Relaxed structures from a DFT study of a free-standing 0.56 nm diameter [111] nanowire of Rh (Fm-3m); 12 atoms per repeat

They can include metastable forms, forms that only their symmetry keeps from distorting, and reference structures, such as a clean host or a free molecule. Many lattices were held, and may come from another functional.

A wire (12 Rh atoms), relaxed in PBEsol:
12
Lattice="6.5896 0 0 0 15.7 0 0 -7.85 13.5966" pbc="T F F"
Rh 2.24 2.599 5.168
Rh 4.393 3.925 5.163
Rh 6.546 5.251 5.168
Rh 0 2.909 6.212
Rh 2.197 4.941 6.212
Rh 4.349 1.85 6.465
Rh 4.437 6 6.465
Rh 2.197 2.509 7.616
Rh 0 5.341 7.616
Rh 4.393 3.925 7.971
Rh 0.044 3.176 8.761
Rh 2.153 4.674 8.761

A wire (12 Rh atoms), relaxed in r2SCAN:
12
Lattice="6.5896 0 0 0 15.7 0 0 -7.85 13.5966" pbc="T F F"
Rh 4.393 3.925 5.144
Rh 2.23 2.593 5.168
Rh 6.557 5.257 5.168
Rh 0 2.881 6.195
Rh 2.197 4.969 6.195
Rh 4.36 1.847 6.46
Rh 4.426 6.003 6.459
Rh 2.197 2.493 7.625
Rh 0 5.357 7.625
Rh 4.393 3.925 8.004
Rh 0.033 3.179 8.767
Rh 2.164 4.671 8.767

A wire (12 Rh atoms, spin-polarized), relaxed in r2SCAN:
12
Lattice="6.5896 0 0 0 15.7 0 0 -7.85 13.5966" pbc="T F F"
Rh 2.24 2.438 5.08
Rh 4.393 3.925 5.094
Rh 6.547 5.412 5.08
Rh 6.587 3.132 6.343
Rh 2.199 4.718 6.343
Rh 4.343 1.696 6.365
Rh 4.444 6.155 6.365
Rh 2.193 2.45 7.649
Rh 0.003 5.4 7.648
Rh 4.393 3.925 7.714
Rh 0.044 3.187 8.95
Rh 2.153 4.663 8.95
